Relaxed structures from a DFT study of the aqueous cleavage of the Sn-O bond of Sn(OH)3-OIn(OH)2(H2O) (a cluster model of an oxide of In, Ga, Zn or Sn, such as IGZO or ITO) by oxalic acid; 3 further explicit waters

They can include metastable forms and fragments. Learned potentials proposed many of the starting structures.

The reactants' complex (2 C, 15 H, 1 In, 14 O and 1 Sn atoms, singlet), relaxed in B3LYP-D4 in a continuum of water:
33
pbc="F F F"
O 1.968 -4.915 -0.733
In 1.395 -2.995 -0.929
O 1.778 -1.459 -2.225
O -0.78 -3.005 -0.798
O 1.792 -1.847 0.847
Sn 1.053 0.017 1.397
O 0.888 -0.556 3.326
O -0.901 0.061 0.988
O 2.062 1.666 1.871
O -2.656 2.592 -0.746
C -2.044 2.925 0.289
O -0.901 3.449 0.381
C -2.772 2.689 1.627
O -2.539 1.548 2.24
O -3.536 3.524 2.092
O -1.506 -0.603 -1.618
O 1.653 0.52 -0.585
O 0.787 2.75 -1.563
H 2.856 -5.022 -1.11
H 1.149 -1.471 -2.964
H -1.153 -2.145 -1.159
H -1.214 -3.732 -1.277
H 0.313 -1.333 3.411
H -1.113 -0.064 0.033
H 2.054 1.796 2.834
H 0.143 3.095 -0.882
H -1.872 0.951 1.732
H -0.903 -0.247 -2.292
H -2.401 -0.393 -1.929
H 1.649 -0.2 -1.307
H 1.318 1.399 -0.971
H 1.495 3.411 -1.611
H 1.936 -2.406 1.631

The products' complex (2 C, 15 H, 1 In, 14 O and 1 Sn atoms, singlet), relaxed in B3LYP-D4 in a continuum of water:
33
pbc="F F F"
O -1.325 1.027 3.122
In -0.921 -0.521 1.828
O -1.761 -2.332 1.448
O 0.31 -1.422 3.532
O -2.024 0.557 0.135
Sn -0.206 -2.268 -2.229
O 1.167 -2.458 -0.805
O -1.915 -2.816 -1.408
O -0.033 -3.178 -3.963
O 0.942 1.935 -0.844
C 0.659 1.808 -2.061
O 0.539 2.687 -2.934
C 0.47 0.342 -2.487
O 1.348 -0.321 -3.042
O -0.642 -0.233 -2.108
O 0.694 0.878 4.853
O 0.972 -0.215 0.77
O 0.893 5.319 -2.144
H -1.606 1.816 2.633
H -1.864 -2.455 0.483
H 1.09 -1.918 3.235
H 0.644 -0.671 4.097
H 1.158 -1.006 0.199
H -2.134 -3.747 -1.58
H 0.768 -2.883 -4.433
H -1.6 0.345 -0.729
H 2.057 -2.588 -1.176
H 1.461 1.401 4.573
H -0.046 1.14 4.237
H -1.971 1.523 0.223
H 0.97 0.586 0.168
H 0.776 4.37 -2.387
H 1.13 5.299 -1.205

An intermediate (2 C, 15 H, 1 In, 14 O and 1 Sn atoms, singlet), relaxed in B3LYP-D4 in a continuum of water:
33
pbc="F F F"
O 2.686 -4.237 -0.817
In 1.395 -2.697 -1.059
O 1.497 -1.202 -2.466
O -0.512 -3.729 -1.167
O 1.065 -1.569 0.7
Sn 0.529 0.474 0.911
O -0.507 0.205 2.637
O -1.073 0.169 -0.342
O 2.204 1.012 1.894
O -0.973 4.571 0.695
C -1.026 3.351 0.833
O -0.02 2.568 0.66
C -2.412 2.756 1.23
O -2.787 1.632 0.686
O -3.126 3.386 1.995
O -2.302 -2.314 0.125
O 1.755 0.782 -0.844
O 1.586 3.342 -1.532
H 3.568 -3.971 -1.123
H 0.685 -1.181 -2.997
H -1.256 -3.229 -0.706
H -0.816 -3.931 -2.068
H -1.451 0.081 2.452
H -1.47 -0.72 -0.209
H 2.004 1.15 2.833
H 1.067 3.429 -0.706
H -2.046 1.06 0.171
H -3.228 -2.377 -0.161
H -2.312 -2.522 1.074
H 1.624 0.094 -1.585
H 1.755 1.705 -1.226
H 2.399 3.848 -1.377
H 1.501 -1.934 1.488
